Relaxed structures from a DFT study of Yb in place of Hf at the 180° domain wall on (010) in polar orthorhombic (Pca21) Hf0.5Zr0.5O2

They can include metastable forms and reference structures, such as a clean host or a free molecule. Learned potentials proposed many of the starting structures, and made any amorphous part.

The defect with the wall at one place (Hf27O112YbZr28, charge -1), relaxed in r2SCAN+rVV10:
168
Lattice="5.0629 5.2509 0 -5.0629 5.2509 0 0.001 0.0001 35.2089" pbc="T T T"
O -1.287 1.374 0.239
O -3.835 6.499 0.242
O 1.228 6.499 0.242
O -1.287 6.625 0.239
Hf 0.011 2.801 1.156
Zr -2.522 5.072 1.161
Zr 2.541 5.072 1.161
Hf 0.011 8.052 1.156
O 1.891 3.268 2.119
O -0.631 4.554 2.147
O 1.891 8.519 2.12
O -0.631 9.805 2.148
O -0.612 1.93 2.892
O -3.157 5.894 2.916
O 1.906 5.895 2.916
O -0.613 7.181 2.892
Hf 0.038 0.169 3.861
Hf 0.038 5.42 3.861
Zr -2.493 7.701 3.853
Zr 2.57 7.701 3.853
O -1.22 3.857 4.82
O -3.767 4.009 4.817
O 1.296 4.009 4.817
O -1.22 9.108 4.82
O 1.298 1.384 5.24
O -1.218 6.482 5.237
O 3.845 6.482 5.237
O 1.298 6.635 5.239
Hf 0.04 2.795 6.189
Zr -2.492 5.076 6.196
Zr 2.571 5.076 6.196
Hf 0.04 8.046 6.189
O -3.153 3.27 7.141
O 1.91 3.27 7.141
O -0.609 4.556 7.165
O -0.609 9.807 7.165
O -0.621 1.931 7.91
O -3.162 5.893 7.938
O 1.901 5.893 7.938
O -0.621 7.182 7.91
Hf 0.021 0.176 8.893
Hf 0.021 5.427 8.893
Zr -2.512 7.698 8.889
Zr 2.551 7.698 8.889
O 1.241 3.876 9.815
O -1.274 3.999 9.818
O 3.789 3.999 9.817
O 1.241 9.127 9.815
O 1.272 1.37 10.262
O -1.244 6.505 10.265
O 3.819 6.505 10.265
O 1.272 6.621 10.262
Hf -0.02 2.802 11.205
Zr -2.55 5.073 11.213
Zr 2.514 5.073 11.212
Hf -0.02 8.053 11.205
O -1.898 3.268 12.145
O -1.898 8.519 12.144
O 0.625 4.558 12.173
O 0.623 9.81 12.172
O 0.619 1.928 12.913
O -1.898 5.902 12.938
O 3.165 5.901 12.938
O 0.62 7.178 12.912
Hf -0.033 0.169 13.91
Hf -0.033 5.421 13.909
Zr -2.565 7.707 13.904
Zr 2.499 7.705 13.905
O -1.298 4.019 14.848
O 3.764 4.018 14.847
O 1.219 9.104 14.847
O 1.218 3.854 14.852
O -1.284 1.392 15.262
O -3.829 6.481 15.255
O 1.233 6.478 15.256
O -1.284 6.644 15.259
Hf -0.028 2.795 16.243
Hf -0.028 8.045 16.243
Zr -2.561 5.084 16.251
Zr 2.503 5.082 16.255
O -1.873 3.287 17.188
O 0.65 4.542 17.223
O -1.871 8.536 17.189
O 0.641 9.801 17.203
O 0.663 1.91 17.915
O -1.851 5.921 17.942
O 3.208 5.914 17.95
O 0.67 7.156 17.912
Hf -0.008 0.165 18.946
Zr -2.546 7.711 18.943
Zr 2.527 7.708 18.94
Hf -0.015 5.425 18.95
O 1.244 9.105 19.829
O 1.239 3.861 19.887
O -1.279 4.02 19.878
O 3.786 4.016 19.883
O -1.262 1.389 20.301
O -3.807 6.487 20.271
O 1.249 6.499 20.293
O -1.27 6.649 20.287
Hf -0.009 2.802 21.284
Zr -2.546 5.076 21.288
Zr 2.51 5.086 21.291
Hf -0.008 8.063 21.273
O -1.841 3.292 22.246
O -4.349 4.529 22.157
O 0.632 4.587 22.23
O -1.832 8.574 22.257
O 0.723 1.986 22.941
O -1.869 5.918 23.009
O 3.075 5.947 22.996
O 0.61 7.208 23.005
Yb -0.026 0.15 23.968
Hf -0.017 5.425 23.974
Zr -2.547 7.708 23.989
Zr 2.503 7.711 23.984
O 1.221 3.881 24.936
O -1.278 4.021 24.95
O 3.739 3.958 25.011
O 1.265 9.061 25.023
O -1.326 1.422 25.401
O 1.218 6.469 25.359
O -3.792 6.554 25.429
O -1.271 6.615 25.365
Hf -0.021 2.794 26.304
Zr -2.563 5.086 26.314
Zr 2.506 5.083 26.312
Hf -0.034 8.036 26.317
O -1.855 3.31 27.33
O 0.659 4.536 27.335
O -1.865 8.545 27.343
O 0.643 9.794 27.341
O 0.643 7.165 28.044
O 0.618 1.929 28.063
O -1.884 5.914 28.069
O 3.173 5.91 28.074
Hf -0.047 0.17 29.014
Hf -0.043 5.418 29.01
Zr -2.581 7.706 29.011
Zr 2.495 7.708 29.002
O 1.219 3.857 30.008
O -1.294 4.019 30.008
O 3.767 4.019 30.011
O 1.221 9.104 30.004
O -1.316 1.394 30.418
O -3.863 6.476 30.42
O 1.2 6.477 30.413
O -1.313 6.643 30.414
Hf -0.045 8.045 31.347
Hf -0.047 2.794 31.35
Zr -2.578 5.08 31.354
Zr 2.484 5.083 31.354
O -1.909 3.276 32.328
O 3.152 3.275 32.328
O 0.609 4.549 32.354
O 0.61 9.799 32.353
O 0.61 1.933 33.095
O -1.911 5.891 33.121
O 3.152 5.891 33.122
O 0.612 7.183 33.092
Zr -2.562 7.697 34.045
Zr 2.501 7.697 34.047
Hf -0.032 0.176 34.053
Hf -0.032 5.428 34.054
O -1.255 3.88 35
O -3.803 3.993 35.004
O 1.26 3.994 35.004
O -1.255 9.131 35

The defect with the wall at one place (Hf27O112YbZr28, charge -1), relaxed in r2SCAN+rVV10:
168
Lattice="5.0629 5.2509 0 -5.0629 5.2509 0 0.001 0.0001 35.2089" pbc="T T T"
O -1.208 1.371 0.212
O -3.756 6.505 0.215
O 1.307 6.505 0.215
O -1.209 6.621 0.212
Hf 0.083 2.803 1.155
Zr -2.45 5.074 1.162
Zr 2.613 5.074 1.162
Hf 0.083 8.054 1.155
O -3.101 3.268 2.093
O 1.962 3.268 2.094
O -0.561 4.558 2.122
O -0.56 9.81 2.121
O -0.555 1.928 2.863
O -3.101 5.901 2.887
O 1.962 5.902 2.887
O -0.557 7.178 2.862
Hf 0.096 0.169 3.86
Hf 0.096 5.421 3.859
Zr -2.436 7.705 3.854
Zr 2.628 7.707 3.854
O -1.155 3.854 4.802
O -3.701 4.018 4.797
O 1.361 4.018 4.797
O -1.156 9.103 4.796
O -1.171 1.229 5.205
O -1.171 6.478 5.206
O -3.717 6.642 5.212
O 1.346 6.643 5.208
Hf 0.091 2.794 6.192
Zr -2.441 5.081 6.204
Zr 2.624 5.082 6.201
Hf 0.09 8.044 6.193
O -3.13 3.284 7.139
O 1.935 3.286 7.137
O -0.588 4.54 7.172
O -0.579 9.8 7.153
O -0.601 1.909 7.865
O -3.146 5.912 7.899
O 1.913 5.919 7.891
O -0.607 7.155 7.862
Hf 0.069 0.163 8.896
Hf 0.076 5.424 8.9
Zr -2.466 7.707 8.89
Zr 2.607 7.71 8.893
O -1.178 3.858 9.836
O -3.725 4.014 9.832
O 1.34 4.018 9.827
O -1.183 9.103 9.778
O -1.188 6.496 10.242
O 3.868 6.484 10.22
O 1.331 6.647 10.236
O 1.324 1.386 10.251
Hf 0.07 2.799 11.234
Zr -2.449 5.084 11.241
Zr 2.606 5.074 11.238
Hf 0.068 8.06 11.223
O -0.655 9.776 12.108
O -3.172 3.322 12.207
O 1.9 3.29 12.195
O -0.572 4.584 12.18
O -0.665 1.982 12.89
O -3.015 5.946 12.945
O 1.928 5.917 12.958
O -0.551 7.205 12.955
Yb 0.086 0.148 13.918
Hf 0.077 5.423 13.925
Zr -2.442 7.708 13.934
Zr 2.607 7.706 13.939
O -1.161 3.879 14.885
O 1.338 4.019 14.9
O -3.678 3.955 14.961
O -1.204 9.059 14.973
O -1.158 6.466 15.309
O 1.332 6.612 15.315
O -1.21 1.301 15.379
O -3.677 6.67 15.351
Hf 0.082 2.791 16.254
Zr -2.446 5.08 16.262
Zr 2.624 5.083 16.264
Hf 0.095 8.033 16.267
O -3.137 3.291 17.292
O 1.916 3.308 17.28
O -0.598 4.534 17.284
O -0.581 9.792 17.29
O -0.557 1.927 18.012
O -3.112 5.908 18.024
O 1.945 5.912 18.019
O -0.582 7.163 17.993
Hf 0.109 0.168 18.964
Hf 0.104 5.415 18.959
Zr -2.433 7.706 18.952
Zr 2.642 7.704 18.962
O -1.157 3.855 19.957
O -3.705 4.018 19.96
O 1.356 4.018 19.957
O -1.16 9.102 19.953
O -1.139 1.223 20.37
O -1.139 6.476 20.362
O -3.686 6.644 20.368
O 1.375 6.641 20.363
Hf 0.109 2.793 21.3
Zr -2.421 5.082 21.304
Zr 2.64 5.079 21.303
Hf 0.108 8.043 21.296
O -3.09 3.274 22.277
O 1.972 3.274 22.278
O -0.546 4.549 22.303
O -0.547 9.798 22.302
O -0.547 1.932 23.044
O -0.549 7.182 23.041
O -3.09 5.89 23.071
O 1.974 5.89 23.07
Hf 0.095 0.175 24.003
Hf 0.095 5.427 24.003
Zr -2.438 7.696 23.996
Zr 2.625 7.697 23.995
O 1.318 3.879 24.95
O 1.318 9.13 24.95
O -1.197 3.994 24.953
O -1.197 9.244 24.953
O -1.166 1.248 25.401
O -1.166 6.499 25.4
O -3.714 6.625 25.398
O 1.349 6.625 25.397
Hf 0.051 2.801 26.314
Zr -2.478 5.072 26.319
Zr 2.585 5.072 26.319
Hf 0.052 8.052 26.314
O -1.829 3.268 27.278
O -4.37 4.555 27.306
O 0.693 4.555 27.306
O -1.829 8.519 27.278
O 0.675 1.931 28.05
O 0.675 7.182 28.05
O -1.844 5.895 28.074
O 3.219 5.895 28.074
Hf 0.025 0.17 29.019
Hf 0.025 5.421 29.019
Zr -2.507 7.702 29.012
Zr 2.556 7.701 29.012
O 1.283 3.857 29.978
O -1.233 4.009 29.976
O 3.83 4.009 29.976
O 1.284 9.108 29.978
O -1.235 1.384 30.398
O -3.782 6.483 30.395
O 1.281 6.483 30.395
O -1.235 6.635 30.398
Hf 0.023 2.796 31.348
Hf 0.024 8.046 31.348
Zr -2.508 5.077 31.354
Zr 2.555 5.077 31.354
O -1.846 3.271 32.299
O -4.39 4.556 32.324
O 0.673 4.556 32.324
O -1.846 8.521 32.299
O 0.686 1.931 33.068
O -1.837 5.894 33.096
O 3.226 5.894 33.096
O 0.686 7.182 33.068
Zr -2.487 7.699 34.047
Zr 2.576 7.699 34.047
Hf 0.043 0.177 34.052
Hf 0.043 5.428 34.052
O -1.177 3.877 34.974
O -3.724 4 34.976
O 1.339 4 34.976
O -1.177 9.127 34.973

The defect with the wall at one place (Hf27O112YbZr28, charge -1), relaxed in r2SCAN+rVV10:
168
Lattice="5.0629 5.2509 0 -5.0629 5.2509 0 0.001 0.0001 35.2089" pbc="T T T"
O -1.277 1.372 0.228
O -3.824 6.501 0.231
O 1.238 6.501 0.23
O -1.277 6.623 0.228
Hf 0.019 2.801 1.157
Zr -2.514 5.071 1.163
Zr 2.549 5.071 1.163
Hf 0.019 8.052 1.157
O 1.901 3.266 2.107
O -0.621 4.557 2.135
O 1.901 8.517 2.107
O -0.621 9.808 2.135
O -0.609 1.928 2.88
O -3.153 5.897 2.904
O 1.91 5.897 2.905
O -0.609 7.179 2.88
Hf 0.042 0.169 3.861
Hf 0.042 5.42 3.861
Zr -2.489 7.702 3.855
Zr 2.574 7.702 3.855
O -1.212 3.857 4.808
O -3.759 4.01 4.805
O 1.304 4.01 4.805
O -1.212 9.108 4.808
O 1.299 1.383 5.228
O -1.218 6.484 5.225
O 3.845 6.484 5.225
O 1.299 6.634 5.227
Hf 0.045 2.796 6.19
Zr -2.487 5.076 6.198
Zr 2.576 5.076 6.198
Hf 0.045 8.047 6.19
O -3.147 3.268 7.128
O 1.915 3.269 7.129
O -0.603 4.559 7.153
O -0.603 9.81 7.153
O -0.621 1.929 7.899
O -3.162 5.895 7.926
O 1.901 5.895 7.926
O -0.621 7.18 7.898
Hf 0.022 0.176 8.895
Hf 0.022 5.428 8.894
Zr -2.511 7.7 8.891
Zr 2.552 7.699 8.891
O 1.241 3.876 9.805
O -1.275 4.002 9.805
O 3.788 4.001 9.805
O 1.241 9.124 9.8
O 1.272 1.37 10.25
O -1.244 6.508 10.254
O 3.819 6.507 10.256
O 1.272 6.619 10.251
Hf -0.018 2.804 11.207
Zr -2.549 5.074 11.214
Zr 2.516 5.072 11.217
Hf -0.017 8.054 11.206
O -1.899 3.266 12.129
O -1.897 8.515 12.13
O 0.618 9.819 12.148
O 0.626 4.56 12.165
O 0.625 1.928 12.904
O -1.886 5.902 12.928
O 3.173 5.895 12.936
O 0.633 7.173 12.9
Hf -0.014 0.167 13.911
Hf -0.022 5.428 13.915
Zr -2.552 7.705 13.908
Zr 2.521 7.703 13.905
O 1.237 3.865 14.844
O -1.281 4.01 14.836
O 3.785 4.005 14.84
O 1.243 9.11 14.786
O -3.809 6.489 15.239
O -1.264 1.381 15.269
O 1.247 6.501 15.26
O -1.272 6.641 15.255
Hf -0.01 2.799 16.244
Zr -2.547 5.071 16.249
Hf -0.009 8.06 16.233
Zr 2.509 5.082 16.252
O -4.35 4.525 17.118
O -1.843 3.288 17.206
O 0.629 4.585 17.19
O -1.835 8.57 17.216
O 0.72 1.984 17.904
O -1.872 5.913 17.972
O 3.07 5.941 17.959
O 0.607 7.207 17.969
Yb -0.026 0.148 18.929
Hf -0.018 5.423 18.936
Zr -2.548 7.704 18.95
Zr 2.502 7.707 18.947
O 1.222 3.878 19.897
O -1.277 4.017 19.911
O 3.74 3.954 19.972
O 1.265 9.059 19.984
O 1.219 6.466 20.32
O -1.271 6.612 20.326
O -1.325 1.419 20.363
O -3.792 6.55 20.389
Hf -0.02 2.791 21.266
Zr -2.562 5.083 21.275
Zr 2.508 5.081 21.273
Hf -0.033 8.033 21.278
O -1.851 3.309 22.293
O 0.664 4.531 22.297
O -1.859 8.544 22.306
O 0.647 9.79 22.304
O 0.621 1.925 23.021
O -1.881 5.913 23.028
O 3.176 5.908 23.033
O 0.647 7.161 23.002
Hf -0.048 0.167 23.975
Hf -0.043 5.414 23.97
Zr -2.581 7.705 23.972
Zr 2.494 7.707 23.962
O 1.22 3.85 24.975
O -1.294 4.023 24.976
O 3.767 4.023 24.98
O 1.222 9.097 24.971
O -1.316 1.4 25.375
O -3.863 6.466 25.378
O 1.2 6.467 25.369
O -1.313 6.648 25.371
Hf -0.042 2.788 26.315
Zr -2.574 5.082 26.319
Zr 2.487 5.085 26.32
Hf -0.041 8.039 26.312
O -1.877 3.291 27.315
O 0.643 4.528 27.342
O -1.878 8.541 27.314
O 0.644 9.778 27.341
O 0.632 1.911 28.037
O 0.634 7.162 28.034
O -1.887 5.91 28.062
O 3.176 5.909 28.062
Hf -0.046 0.164 29.017
Hf -0.047 5.416 29.017
Zr -2.578 7.705 29.008
Zr 2.485 7.704 29.009
O 1.215 3.849 29.999
O -1.302 4.016 29.996
O 3.761 4.016 29.996
O 1.215 9.1 29.998
O -1.312 1.39 30.406
O -3.86 6.474 30.404
O 1.203 6.475 30.403
O -1.313 6.641 30.405
Hf -0.048 2.792 31.351
Zr -2.579 5.078 31.356
Zr 2.483 5.078 31.357
Hf -0.048 8.043 31.351
O -1.911 3.273 32.317
O 3.152 3.273 32.317
O 0.607 4.551 32.341
O 0.607 9.801 32.342
O 0.618 1.93 33.082
O -1.904 5.892 33.11
O 3.159 5.892 33.11
O 0.618 7.181 33.082
Zr -2.555 7.697 34.049
Zr 2.508 7.696 34.049
Hf -0.025 0.175 34.055
Hf -0.025 5.426 34.055
O -1.246 3.877 34.989
O -3.793 3.996 34.992
O 1.27 3.995 34.992
O -1.246 9.128 34.989

The defect with the wall at one place (Hf27O112YbZr28, charge -1), relaxed in r2SCAN+rVV10:
168
Lattice="5.0629 5.2509 0 -5.0629 5.2509 0 0.001 0.0001 35.2089" pbc="T T T"
O -1.273 1.372 0.228
O -3.82 6.502 0.23
O 1.243 6.502 0.23
O -1.273 6.623 0.228
Hf 0.024 2.801 1.157
Zr -2.51 5.072 1.163
Zr 2.553 5.072 1.163
Hf 0.024 8.052 1.157
O 1.904 3.268 2.11
O -0.618 4.556 2.138
O 1.904 8.519 2.11
O -0.618 9.807 2.138
O -0.603 1.927 2.878
O -3.147 5.898 2.903
O 1.915 5.898 2.903
O -0.603 7.178 2.878
Hf 0.052 0.168 3.861
Hf 0.052 5.419 3.861
Zr -2.479 7.704 3.855
Zr 2.584 7.704 3.855
O -1.201 3.852 4.815
O -3.747 4.016 4.813
O 1.316 4.016 4.813
O -1.2 9.103 4.815
O 1.309 1.391 5.224
O -1.207 6.477 5.222
O 3.856 6.477 5.222
O 1.309 6.642 5.224
Hf 0.053 2.792 6.195
Zr -2.478 5.08 6.202
Zr 2.584 5.08 6.202
Hf 0.053 8.043 6.195
O -3.164 3.284 7.154
O 1.898 3.285 7.155
O -0.622 4.54 7.179
O -0.622 9.79 7.18
O -0.629 1.908 7.881
O -3.172 5.916 7.906
O 1.892 5.916 7.907
O -0.628 7.159 7.881
Hf 0.051 0.166 8.898
Hf 0.052 5.415 8.898
Zr -2.479 7.708 8.893
Zr 2.584 7.707 8.893
O -1.192 3.849 9.838
O -3.742 4.019 9.833
O 1.323 4.019 9.838
O -1.195 9.1 9.841
O 1.308 1.389 10.247
O -1.207 6.48 10.246
O 3.855 6.48 10.248
O 1.309 6.636 10.248
Hf 0.06 2.796 11.232
Zr -2.472 5.075 11.239
Zr 2.591 5.076 11.242
Hf 0.062 8.046 11.231
O -3.125 3.259 12.143
O 1.925 3.269 12.159
O -0.592 4.558 12.188
O -0.591 9.808 12.186
O -0.615 1.922 12.927
O -3.159 5.901 12.945
O -0.616 7.173 12.924
O 1.903 5.894 12.959
Hf 0.034 0.173 13.94
Hf 0.025 5.428 13.94
Zr -2.502 7.7 13.93
Zr 2.564 7.697 13.924
O 1.252 3.879 14.84
O -1.267 3.997 14.837
O 3.798 3.993 14.839
O 1.258 9.119 14.779
O 1.28 1.373 15.271
O -1.243 6.51 15.285
O 3.826 6.506 15.301
O 1.276 6.628 15.291
Hf -0.007 2.804 16.249
Hf -0.009 8.068 16.235
Zr -2.54 5.059 16.253
Zr 2.509 5.075 16.256
O -4.387 4.552 17.09
O -1.879 3.268 17.188
O 0.594 4.604 17.171
O -1.87 8.55 17.197
O 0.678 2.008 17.936
O -1.911 5.897 17.995
O 3.029 5.921 17.986
O 0.569 7.227 17.991
Yb -0.034 0.15 18.931
Hf -0.028 5.428 18.939
Zr -2.56 7.702 18.955
Zr 2.493 7.702 18.953
O 1.215 3.887 19.896
O -1.283 4.011 19.907
O 3.733 3.948 19.968
O 1.26 9.064 19.982
O 1.213 6.471 20.327
O -1.277 6.607 20.333
O -1.33 1.414 20.369
O -3.797 6.555 20.396
Hf -0.026 2.793 21.266
Zr -2.567 5.083 21.275
Zr 2.503 5.08 21.273
Hf -0.039 8.034 21.278
O -1.858 3.309 22.291
O 0.656 4.534 22.297
O -1.868 8.544 22.304
O 0.639 9.792 22.302
O 0.613 1.928 23.024
O -1.889 5.912 23.03
O 3.168 5.908 23.036
O 0.638 7.165 23.005
Hf -0.052 0.169 23.975
Hf -0.048 5.416 23.971
Zr -2.586 7.706 23.973
Zr 2.489 7.707 23.963
O 1.216 3.852 24.976
O -1.297 4.023 24.976
O 3.763 4.023 24.979
O 1.218 9.099 24.971
O -1.319 1.401 25.376
O -3.866 6.468 25.378
O 1.197 6.469 25.37
O -1.317 6.65 25.372
Hf -0.045 2.789 26.315
Zr -2.577 5.083 26.319
Zr 2.484 5.086 26.32
Hf -0.044 8.04 26.312
O -1.879 3.292 27.315
O 0.641 4.529 27.342
O -1.88 8.543 27.314
O 0.642 9.779 27.341
O 0.63 1.913 28.037
O 0.632 7.163 28.035
O -1.889 5.911 28.062
O 3.174 5.91 28.063
Hf -0.046 0.165 29.017
Hf -0.047 5.417 29.017
Zr -2.579 7.706 29.008
Zr 2.484 7.705 29.009
O 1.215 3.851 29.999
O -1.301 4.017 29.996
O 3.762 4.017 29.996
O 1.215 9.101 29.998
O -1.312 1.391 30.406
O -3.859 6.476 30.404
O 1.204 6.476 30.403
O -1.312 6.642 30.405
Hf -0.047 2.793 31.351
Zr -2.579 5.079 31.357
Zr 2.484 5.079 31.357
Hf -0.047 8.044 31.352
O -1.909 3.274 32.317
O 3.154 3.274 32.317
O 0.609 4.551 32.342
O 0.609 9.802 32.342
O 0.621 1.931 33.082
O -1.901 5.893 33.11
O 3.161 5.892 33.11
O 0.621 7.182 33.082
Zr -2.551 7.697 34.049
Zr 2.512 7.697 34.049
Hf -0.022 0.176 34.056
Hf -0.021 5.427 34.056
O -1.241 3.877 34.99
O -3.789 3.996 34.992
O 1.274 3.996 34.992
O -1.241 9.128 34.99

The defect with the wall at one place (Hf27O112YbZr28, charge -1), relaxed in r2SCAN+rVV10:
168
Lattice="5.0629 5.2509 0 -5.0629 5.2509 0 0.001 0.0001 35.2089" pbc="T T T"
O -1.22 1.372 0.223
O -3.767 6.502 0.226
O 1.296 6.502 0.226
O -1.22 6.623 0.223
Hf 0.076 2.801 1.153
Zr -2.457 5.072 1.158
Zr 2.606 5.072 1.158
Hf 0.076 8.052 1.153
O -3.108 3.268 2.105
O 1.955 3.268 2.106
O -0.567 4.555 2.134
O -0.567 9.806 2.133
O -0.553 1.928 2.874
O -3.097 5.898 2.898
O 1.966 5.898 2.898
O -0.553 7.179 2.874
Hf 0.102 0.168 3.857
Hf 0.102 5.419 3.856
Zr -2.43 7.704 3.85
Zr 2.633 7.704 3.85
O -1.152 3.852 4.811
O -3.699 4.016 4.809
O 1.364 4.016 4.809
O -1.152 9.102 4.811
O -1.159 1.225 5.217
O -1.159 6.476 5.216
O -3.705 6.643 5.219
O 1.357 6.643 5.219
Hf 0.1 2.791 6.19
Zr -2.432 5.081 6.198
Zr 2.631 5.081 6.198
Hf 0.1 8.042 6.19
O -3.122 3.286 7.151
O 1.941 3.287 7.152
O -0.58 4.537 7.178
O -0.579 9.789 7.177
O -0.585 1.907 7.875
O -3.129 5.917 7.9
O 1.934 5.918 7.9
O -0.586 7.158 7.874
Hf 0.098 0.164 8.893
Hf 0.098 5.415 8.892
Zr -2.434 7.708 8.888
Zr 2.63 7.71 8.887
O -1.149 3.846 9.843
O -3.694 4.024 9.837
O 1.367 4.025 9.838
O -1.149 9.095 9.837
O -1.164 1.224 10.236
O -1.164 6.472 10.237
O -3.71 6.645 10.242
O 1.353 6.647 10.239
Hf 0.1 2.793 11.23
Zr -2.431 5.08 11.241
Zr 2.633 5.082 11.238
Hf 0.1 8.043 11.23
O -3.12 3.282 12.175
O 1.945 3.284 12.174
O -0.579 4.54 12.21
O -0.569 9.8 12.19
O -0.591 1.907 12.902
O -3.138 5.912 12.935
O 1.922 5.919 12.928
O -0.599 7.152 12.898
Hf 0.081 0.162 13.934
Hf 0.087 5.423 13.937
Zr -2.454 7.704 13.926
Zr 2.618 7.709 13.929
O -1.171 9.105 14.809
O -1.166 3.861 14.87
O -3.711 4.009 14.864
O 1.353 4.013 14.856
O -1.18 1.241 15.261
O -1.173 6.501 15.281
O -3.724 6.629 15.291
O 1.346 6.64 15.276
Hf 0.09 2.802 16.267
Zr -2.43 5.08 16.275
Zr 2.626 5.068 16.266
Hf 0.087 8.063 16.257
O -0.609 9.797 17.119
O -3.134 3.309 17.228
O 1.948 3.273 17.204
O -0.53 4.598 17.195
O -0.621 2.002 17.945
O -2.97 5.929 18.003
O 1.958 5.897 18.004
O -0.517 7.223 18.007
Yb 0.109 0.151 18.948
Hf 0.074 5.433 18.959
Zr -2.437 7.713 18.971
Zr 2.614 7.678 18.969
O 1.301 3.895 19.891
O -1.198 4.002 19.904
O 1.361 9.067 19.983
O -1.23 9.194 19.962
O -1.211 1.301 20.409
O -1.167 6.497 20.36
O 1.323 6.581 20.351
O -3.677 6.663 20.399
Hf 0.049 2.799 21.265
Zr -2.484 5.073 21.276
Zr 2.586 5.074 21.278
Hf 0.048 8.039 21.279
O -1.808 3.295 22.278
O 0.707 4.549 22.283
O -4.372 4.556 22.285
O -1.813 8.532 22.288
O 0.664 1.937 23.033
O -1.841 5.901 23.048
O 0.685 7.179 23.025
O 3.211 5.894 23.059
Hf 0.012 0.171 23.975
Hf 0.017 5.419 23.973
Zr -2.52 7.702 23.971
Zr 2.554 7.704 23.968
O 1.282 3.856 24.97
O -1.231 4.018 24.971
O 3.83 4.017 24.974
O 1.283 9.105 24.966
O -1.251 1.397 25.381
O -3.799 6.472 25.378
O 1.265 6.474 25.375
O -1.25 6.646 25.376
Hf 0.021 2.791 26.312
Zr -2.512 5.083 26.316
Zr 2.551 5.084 26.316
Hf 0.021 8.041 26.309
O -1.818 3.292 27.31
O -4.36 4.531 27.336
O 0.703 4.531 27.337
O -1.819 8.542 27.31
O 0.689 1.915 28.036
O 0.69 7.166 28.035
O -1.83 5.91 28.061
O 3.233 5.91 28.062
Hf 0.013 0.166 29.014
Hf 0.013 5.418 29.014
Zr -2.519 7.706 29.005
Zr 2.544 7.706 29.006
O 1.274 3.851 29.995
O -1.242 4.016 29.992
O 3.821 4.016 29.992
O 1.274 9.102 29.995
O -1.253 1.391 30.403
O -3.8 6.476 30.401
O 1.263 6.477 30.401
O -1.253 6.642 30.403
Hf 0.011 2.793 31.347
Hf 0.011 8.044 31.348
Zr -2.521 5.079 31.353
Zr 2.542 5.079 31.353
O -1.853 3.274 32.313
O 0.666 4.552 32.338
O -1.853 8.525 32.313
O 0.666 9.803 32.338
O 0.676 1.931 33.078
O -1.847 5.893 33.106
O 3.216 5.893 33.106
O 0.676 7.183 33.078
Zr -2.497 7.698 34.045
Zr 2.566 7.698 34.045
Hf 0.033 0.176 34.051
Hf 0.033 5.427 34.051
O -1.188 3.878 34.985
O -3.736 3.997 34.988
O 1.327 3.996 34.988
O -1.188 9.129 34.985
